Relaxed point defects in CoNiGe (P63/mmc)

Each is one defect in a periodic cell, named by the atoms that it adds and removes. Nearby atoms may have rearranged, and its site needn't be the most stable one. Unless it was free, the lattice is the bulk crystal's, which may come from another functional.

One Ni vacancy (Co32Ge32Ni31, net moment 0.2 μB), relaxed in r2SCAN:
95
Lattice="8.0999 6.9125 0 0 -6.9125 9.9705 16.1998 -13.8249 19.9409" pbc="T T T"
Ge 4.078 2.24 1.253
Ni 2.084 -1.077 3.739
Ge 6.028 1.146 3.739
Ni 8.036 2.314 3.739
Co 4.155 -0.049 4.984
Co 10.069 3.445 4.982
Ni 3.989 -2.351 6.243
Ge 6.038 -1.198 6.231
Ge 12.182 2.249 6.22
Ge 8.134 2.258 6.22
Ni 10.176 1.119 6.254
Co 6.012 -3.481 7.473
Co 8.16 -0.049 7.477
Ge 1.979 -5.763 8.75
Ge 6.017 -5.754 8.701
Ni 3.972 -4.602 8.716
Ni 8.026 -4.629 8.747
Ge 8.125 -2.309 8.713
Ni 6.13 -1.152 8.725
Ni 10.179 -1.164 8.714
Co 5.995 -3.473 9.966
Co 10.042 -3.471 9.971
Co 8.162 -0.027 9.976
Co 12.19 -0.012 9.972
Ni 6.136 -5.794 11.186
Ni 10.176 -5.794 11.194
Ge 8.134 -4.654 11.229
Ge 12.182 -4.663 11.228
Ni 12.089 -2.351 11.205
Ni 8.022 -2.341 11.222
Ge 10.081 -1.204 11.222
Ge 14.138 -1.198 11.218
Co 4.155 -6.962 12.464
Co 8.155 -6.91 12.467
Co 10.069 -3.467 12.467
Co 14.133 -3.49 12.483
Ge 8.103 -9.44 13.709
Ge 4.07 -9.208 13.709
Ni 6.185 -8.104 13.709
Ni 10.108 -8.106 13.709
Ge 10.105 -5.765 13.709
Ge 14.318 -5.683 13.709
Ni 12.141 -4.634 13.709
Co 12.171 -6.956 14.946
Co 14.133 -3.49 14.936
Co 18.13 -3.487 14.943
Co 8.155 -6.91 14.952
Ni 18.267 -5.803 16.134
Ni 8.034 -9.265 16.156
Ni 12.066 -9.272 16.218
Ge 10.075 -8.11 16.19
Ge 14.114 -8.119 16.194
Ni 14.226 -5.803 16.153
Ge 16.22 -4.661 16.238
Ge 20.277 -4.673 16.196
Co 10.036 -10.407 17.447
Co 12.215 -6.928 17.441
Co 16.262 -6.939 17.442
Co 14.095 -10.386 17.453
Ge 10.079 -12.676 18.669
Ge 14.117 -12.666 18.718
Ni 12.072 -11.515 18.703
Ni 16.125 -11.541 18.672
Ge 12.184 -9.205 18.697
Ge 16.225 -9.222 18.705
Ni 14.23 -8.065 18.694
Ni 18.279 -8.077 18.705
Co 14.112 -10.393 19.945
Co 18.136 -10.407 19.942
Co 16.26 -6.962 19.942
Co 20.315 -6.928 19.948
Ni 14.226 -12.715 21.237
Ge 16.22 -11.573 21.151
Ni 16.134 -9.265 21.234
Ni 20.166 -9.272 21.171
Ge 18.175 -8.11 21.199
Ge 22.214 -8.119 21.195
Ni 18.267 -12.716 21.256
Co 12.171 -13.869 22.443
Co 18.13 -10.399 22.446
Co 22.179 -10.396 22.436
Co 16.233 -13.824 22.453
Ge 12.163 -16.135 23.68
Ge 16.24 -16.105 23.68
Ni 14.216 -14.953 23.68
Ge 17.983 -12.557 23.68
Ni 20.124 -11.57 23.68
Co 16.233 -13.824 24.907
Co 22.179 -10.396 24.923
Ni 16.122 -16.166 26.167
Ge 18.181 -15.029 26.167
Ni 22.336 -12.707 26.204
Co 18.142 -17.296 27.419
Co 20.29 -13.837 27.417
Ge 20.284 -16.117 28.663
